Relaxed point defects in SrRb4O4 (Cccm)

Each is one defect in a periodic cell, named by the atoms that it adds and removes. Nearby atoms may have rearranged, and its site needn't be the most stable one. Unless it was free, the lattice is the bulk crystal's, which may come from another functional.

O in place of one Rb atom (O25Rb23Sr6, charge -1), relaxed in r2SCAN:
54
Lattice="6.7266 0 -6.8359 -3.3633 -9.2283 -6.8359 -3.3633 9.2283 -6.8359" pbc="T T T"
Sr 0.034 -0.019 -18.786
O -1.222 1.214 -17.113
O 1.206 -1.261 -17.046
Rb -0.052 3.417 -15.453
Sr -0.069 -0.052 -15.43
Rb 0.023 -3.436 -15.301
O 1.063 1.357 -13.808
O 2.229 -3.868 -13.609
O -1.141 -1.241 -13.636
O -2.091 3.975 -13.62
O 2.185 7.965 -13.634
O 1.335 -5.084 -13.54
O 2.027 1.143 -12.673
Rb 0.114 -7.24 -12.432
Rb 3.461 -5.782 -11.98
Rb 0.175 3.404 -11.968
Rb 3.407 5.782 -11.951
Rb 0.022 -3.4 -11.873
Rb -3.316 -1.988 -11.931
Rb 3.37 -1.841 -11.937
Sr 0.037 -0.012 -11.875
Rb -0.002 7.237 -11.939
Rb -3.309 2.075 -11.775
O -1.287 -5.212 -10.214
O -2.175 -3.983 -10.233
O 4.602 -3.96 -10.202
O 1.194 -1.293 -10.151
O -1.136 1.251 -10.19
O -4.585 4.046 -10.201
O 2.094 4.183 -10.206
O 1.205 5.399 -10.232
Rb 3.002 1.65 -10.12
Rb -0.065 -7.161 -8.648
Rb -3.488 -5.827 -8.54
Rb -0.02 -3.439 -8.483
Rb 3.386 -2.061 -8.494
Rb -3.332 -2.025 -8.523
Sr 0.022 -0.01 -8.477
Rb 0.144 3.454 -8.474
Rb -3.31 5.863 -8.548
Rb 0.019 7.294 -8.525
Rb -3.126 1.984 -7.948
O -1.99 4.17 -6.905
O -2.117 -7.976 -6.787
O 2.168 -4.026 -6.821
O -1.154 -1.308 -6.811
O 1.127 1.267 -6.784
O -1.101 5.382 -6.808
Rb 0.027 -3.404 -5.095
Sr -0.01 0 -5.083
Rb -0.102 3.385 -5.069
O 1.207 -1.249 -3.396
O -1.089 1.23 -3.344
Sr 0.031 -0.004 -1.659

O in place of one Rb atom (O25Rb23Sr6, charge -3), relaxed in r2SCAN:
54
Lattice="6.7266 0 -6.8359 -3.3633 -9.2283 -6.8359 -3.3633 9.2283 -6.8359" pbc="T T T"
Sr -0.002 -0.024 -18.8
O -1.411 1.153 -17.204
O 1.227 -1.227 -17.104
Rb -0.112 3.478 -15.524
Sr -0.102 0.017 -15.429
Rb 0.023 -3.403 -15.331
O 0.885 1.531 -13.993
O 2.142 7.995 -13.665
O 1.208 -5.253 -13.634
O 2.109 -4.038 -13.629
O -0.958 -1.283 -13.622
O -5.315 1.155 -13.558
O -2.078 4.025 -13.622
Rb 0.192 3.478 -12.06
Rb 3.343 -5.9 -11.962
Rb 3.351 -2.209 -11.982
Sr 0.753 0.125 -11.977
O 3.368 0.441 -11.957
Rb 3.365 5.879 -11.968
Rb -0.184 7.385 -12
Rb -0.005 -3.354 -11.928
Rb -3.176 -1.834 -11.949
Rb -3.136 2.022 -11.643
O -0.737 1.31 -10.383
O -1.285 -5.21 -10.319
O -2.169 -3.974 -10.258
O 4.6 -4.018 -10.32
O -4.592 3.993 -10.33
O 1.148 5.514 -10.255
O 2.028 4.287 -10.212
O 1.175 -1.503 -10.099
Rb 3.219 1.857 -9.688
Rb 0.001 -3.499 -8.552
Rb 3.423 -2.047 -8.616
Sr -0.007 -0.076 -8.551
Rb -3.396 5.822 -8.61
Rb 0.001 7.372 -8.557
Rb 0.006 -7.097 -8.546
Rb -3.42 -2.079 -8.509
Rb 0.003 3.456 -8.545
Rb -3.236 -5.764 -8.4
Rb -3.203 1.851 -7.39
O -1.192 -1.502 -7.004
O -2.028 4.291 -6.891
O 2.17 -3.968 -6.841
O -1.147 5.518 -6.849
O 0.719 1.306 -6.711
Rb 3.119 2.013 -5.446
Rb 0 -3.343 -5.178
Sr -0.764 0.119 -5.101
Rb -0.207 3.475 -5.026
O 0.981 -1.298 -3.467
O -0.873 1.527 -3.094
Sr 0.11 0.008 -1.671

O in place of one Rb atom (O25Rb23Sr6, charge -2, atomic moments summing to 0.9 μB), loosely relaxed in r2SCAN:
54
Lattice="6.7266 0 -6.8359 -3.3633 -9.2283 -6.8359 -3.3633 9.2283 -6.8359" pbc="T T T"
Sr -0.056 -0.008 -18.916
O 1.238 -1.181 -17.2
O -1.229 1.265 -17.159
Rb -0.066 -3.368 -15.464
Sr 0.03 0.044 -15.474
Rb 0.099 3.441 -15.381
O 1.189 -5.209 -13.832
O 2.075 -3.973 -13.8
O -1.205 -1.226 -13.796
O -2.133 4.032 -13.756
O 1.155 1.257 -13.74
O 2.133 7.932 -13.719
Rb -0.075 -7.206 -12.109
Rb -0.004 -3.372 -12.075
Rb -3.342 -1.979 -12.058
Sr -0.04 0.019 -12.065
Rb -0.087 7.215 -12.085
Rb 3.209 -5.788 -11.998
Rb 3.29 -1.921 -12.008
Rb -0.011 3.393 -12.043
Rb 3.337 5.822 -12.018
Rb -3.698 1.781 -11.224
O 1.006 -1.308 -10.352
O 4.66 -0.173 -10.394
O -1.156 1.294 -10.375
O -4.744 4.11 -10.421
O 1.115 5.34 -10.354
O -1.162 -5.153 -10.337
O -2.079 -3.939 -10.318
O 4.445 -3.91 -10.348
O 2.006 4.12 -10.28
Rb 3.36 2.022 -9.123
Rb 3.311 -1.893 -8.678
Rb -0.181 3.445 -8.696
Rb -3.446 5.814 -8.654
Rb 0.039 -3.355 -8.617
Rb -3.378 -2.02 -8.629
Sr -0.063 0.03 -8.62
Rb -0.06 7.324 -8.647
Rb -3.168 -5.729 -8.496
Rb 0.034 -7.205 -8.397
O -1.29 -1.196 -6.967
O -1.232 5.413 -6.96
O -2.218 -8.004 -6.884
O 1.123 1.3 -6.945
O -2.086 4.17 -6.874
O 2.123 -3.975 -6.843
Rb -2.988 1.677 -6.211
Rb 0.161 3.58 -5.337
Rb -0.114 -3.36 -5.244
Sr -0.125 0.03 -5.148
O 1.184 -1.194 -3.5
O -0.78 1.798 -3.529
Sr -0.175 0.023 -1.865

O in place of one Sr atom (O25Rb24Sr5, charge -2), loosely relaxed in r2SCAN:
54
Lattice="6.7266 0 -6.8359 -3.3633 -9.2283 -6.8359 -3.3633 9.2283 -6.8359" pbc="T T T"
O -1.18 1.414 -17.016
O -2.046 0.189 -16.883
O 1.652 -1.189 -16.619
Rb 0.067 -3.447 -15.366
Sr -0.025 -0.078 -15.44
Rb 0.085 3.382 -15.395
O 1.244 -5.416 -13.684
O 1.161 1.347 -13.699
O -2.084 3.997 -13.698
O 2.203 -4.246 -13.616
O -1.043 -1.325 -13.58
Rb -3.299 1.922 -12.195
Rb 3.438 2.368 -12.166
Rb 0.15 -7.498 -12.111
Rb 3.487 -6.36 -12.123
Rb 0.102 -3.467 -11.991
Sr 0.128 0.02 -11.981
Rb 0.061 3.477 -11.982
Rb 3.44 -2.229 -11.924
Rb 3.473 6.654 -11.933
Rb 0.152 7.362 -11.896
Rb -3.257 -1.875 -11.847
O 4.628 -4.26 -10.458
O -1.18 -5.188 -10.292
O -2.065 -3.964 -10.336
O 1.245 -1.272 -10.25
O -1.125 1.259 -10.291
O -4.525 3.779 -10.347
O 1.298 5.335 -10.309
O 2.141 4.074 -10.234
Rb -3.605 1.331 -8.887
Rb 0.024 -7.011 -8.708
Rb -3.391 -5.892 -8.712
Rb 3.279 1.997 -8.717
Rb 0.04 -3.402 -8.554
Rb 3.339 -2.232 -8.628
Sr 0.029 0.011 -8.565
Rb -0.164 3.585 -8.62
Rb -3.409 5.709 -8.557
Rb -0.05 7.544 -8.494
Rb -3.233 -2.382 -8.374
O -1.947 -7.89 -7.218
O 5.315 -1.41 -7.154
O 2.176 -4.012 -6.882
O -1.159 -1.272 -6.855
O 1.146 1.305 -6.875
O -1.146 5.525 -6.84
O -2.073 4.359 -6.594
Rb 0.148 3.505 -5.262
Rb 0.1 -3.461 -5.101
Sr -0.04 0.024 -5.114
O 1.043 -1.332 -3.461
O -1.23 1.321 -3.5
Sr -0.05 -0.023 -1.645

O in place of one Sr atom (O25Rb24Sr5, charge -4), loosely relaxed in r2SCAN:
54
Lattice="6.7266 0 -6.8359 -3.3633 -9.2283 -6.8359 -3.3633 9.2283 -6.8359" pbc="T T T"
O -1.658 -1.103 -17.077
O -0.83 2.066 -16.831
Sr -0.131 0.064 -15.767
Rb -0.24 -3.332 -15.547
Rb 0.401 3.527 -15.117
O 1.239 -5.233 -13.767
O 2.128 -4.008 -13.718
O -1.054 -1.287 -13.652
O -2.221 3.87 -13.686
O 1.395 1.304 -13.52
Rb -3.564 1.751 -12.207
Rb 1.396 -8.435 -12.116
Rb 3.546 -5.871 -12.089
Sr 0.163 -0.072 -12.072
Rb 0.046 -3.538 -12.013
Rb 3.415 2.521 -11.962
Rb 3.557 7.045 -11.99
Rb 3.455 -2.003 -11.899
Rb -0.162 3.17 -11.92
Rb -3.124 -1.818 -11.837
Rb 0.045 6.838 -11.812
O -1.267 1.065 -10.393
O 4.711 -4.035 -10.306
O -2.156 -3.849 -10.275
O 1.231 -1.372 -10.272
O -4.428 4.005 -10.28
O 1.188 4.857 -10.337
O -1.301 -5.086 -10.202
O -4.901 -0.75 -10.049
O 1.903 3.613 -9.88
Rb 0.047 -7.071 -9.007
Rb -3.666 1.456 -8.898
Rb -3.481 -5.8 -8.72
Sr -0.037 -0.043 -8.672
Rb -0.468 3.465 -8.569
Rb 0.002 -3.452 -8.533
Rb 3.225 -2.312 -8.549
Rb -3.342 5.842 -8.476
Rb -3.379 -2.127 -8.399
Rb -0.119 7.66 -8.4
Rb 3.308 1.956 -8.33
O -2.068 -7.857 -7.308
O 5.219 -1.246 -7.234
O 0.964 1.351 -7.004
O -1.141 -1.296 -6.88
O 2.052 -4.148 -6.783
O -1.11 5.589 -6.812
O -2.086 4.523 -6.387
Rb 0.258 3.549 -5.311
Rb 0.026 -3.405 -5.154
Sr 0.006 0.064 -5.216
O -1.207 1.342 -3.583
O 1.042 -1.315 -3.522
Sr -0.087 0.03 -1.805

O in place of one Sr atom (O25Rb24Sr5, charge -1, atomic moments summing to 0.9 μB), loosely relaxed in r2SCAN:
54
Lattice="6.7266 0 -6.8359 -3.3633 -9.2283 -6.8359 -3.3633 9.2283 -6.8359" pbc="T T T"
O -1.205 1.411 -16.999
O -2.009 0.173 -16.947
O 1.656 -1.158 -16.65
Sr -0.007 -0.073 -15.406
Rb 0.101 3.374 -15.372
Rb 0.096 -3.445 -15.34
O 1.263 -5.43 -13.686
O 1.171 1.346 -13.691
O -2.075 3.993 -13.707
O 2.217 -4.261 -13.622
O -1.05 -1.34 -13.596
Rb 3.429 2.344 -12.158
Rb 0.106 -7.442 -12.109
Rb 3.489 -6.317 -12.112
Rb -3.247 1.946 -12.116
Rb 0.117 -3.483 -11.983
Rb 3.437 -2.198 -11.953
Sr 0.13 0.012 -11.997
Rb 0.063 3.472 -11.983
Rb 3.453 6.696 -11.902
Rb 0.081 7.34 -11.909
Rb -3.23 -1.888 -11.84
O 4.62 -4.256 -10.445
O -1.167 -5.241 -10.292
O -2.044 -4.012 -10.329
O -1.105 1.281 -10.302
O -4.529 3.794 -10.35
O 1.299 5.359 -10.286
O 1.248 -1.277 -10.246
O 2.138 4.121 -10.235
Rb -3.565 1.303 -8.825
Rb 0.034 -7.05 -8.661
Rb -3.409 -5.89 -8.732
Rb 3.268 1.994 -8.731
Rb 0.042 -3.417 -8.561
Rb 3.345 -2.229 -8.644
Sr 0.019 0.011 -8.578
Rb -0.182 3.559 -8.622
Rb -3.439 5.714 -8.566
Rb -0.02 7.493 -8.498
Rb -3.221 -2.394 -8.396
O -1.935 -7.955 -7.183
O 5.306 -1.341 -7.133
O 2.178 -4.013 -6.881
O -1.165 -1.255 -6.871
O 1.125 1.327 -6.89
O -1.183 5.536 -6.838
O -2.099 4.397 -6.567
Rb 0.151 3.503 -5.269
Rb 0.068 -3.456 -5.128
Sr -0.056 0.026 -5.136
O 1.053 -1.333 -3.467
O -1.224 1.317 -3.505
Sr -0.067 -0.025 -1.733

O in place of one Sr atom (O25Rb24Sr5, charge -3, atomic moments summing to 0.9 μB), loosely relaxed in r2SCAN:
54
Lattice="6.7266 0 -6.8359 -3.3633 -9.2283 -6.8359 -3.3633 9.2283 -6.8359" pbc="T T T"
Rb -0.061 0.166 -18.779
O -1.972 -0.435 -16.89
O 1.499 -1.067 -16.779
O -1.021 1.89 -16.676
Rb -0.037 -3.235 -15.366
Sr -0.147 0.032 -15.401
Rb 0.242 3.613 -15.102
O 2.129 7.759 -13.927
O 1.264 -5.09 -13.75
O 2.171 -3.89 -13.616
O 1.112 1.318 -13.565
Rb -2.825 1.625 -13.56
O -2.019 4.159 -13.593
O -1.242 -1.226 -13.506
Rb 3.366 -5.814 -11.974
Rb -0.018 -3.434 -11.959
Rb 3.316 2.181 -12.018
Rb 3.353 -1.968 -11.911
Rb -3.439 -1.929 -11.883
Sr 0.006 0.005 -11.911
Rb 3.238 6.076 -11.861
Rb 0.042 7.388 -11.929
Rb -0.106 3.448 -11.795
O -1.329 -5.076 -10.262
O 4.535 -3.921 -10.298
O -2.194 -3.84 -10.261
O -4.667 4.081 -10.274
Rb -0.351 -7.605 -10.239
O 1.163 -1.284 -10.213
O -1.23 1.236 -10.237
O 2.088 4.007 -10.114
O 1.164 5.215 -10.11
Rb -3.855 1.573 -9.44
Rb -3.353 -5.774 -8.572
Rb -3.33 5.756 -8.56
Rb 0.043 -3.498 -8.533
Rb 3.318 -2.051 -8.54
Sr -0.059 -0.012 -8.545
Rb -0.229 3.421 -8.479
Rb -0.093 7.278 -8.479
Rb -3.288 -2.08 -8.433
Rb 3.354 2.132 -8.232
O -2.021 -7.849 -7.33
O 1.037 1.327 -6.882
O -1.177 -1.278 -6.809
O 2.184 -3.819 -6.695
O -1.277 5.337 -6.699
O -2.202 4.146 -6.592
Rb -0.024 -3.393 -5.107
Sr -0.063 0.05 -5.145
Rb 0.042 3.454 -5.127
O 1.063 -1.255 -3.488
O -1.285 1.288 -3.456
Sr -0.072 -0.02 -1.748
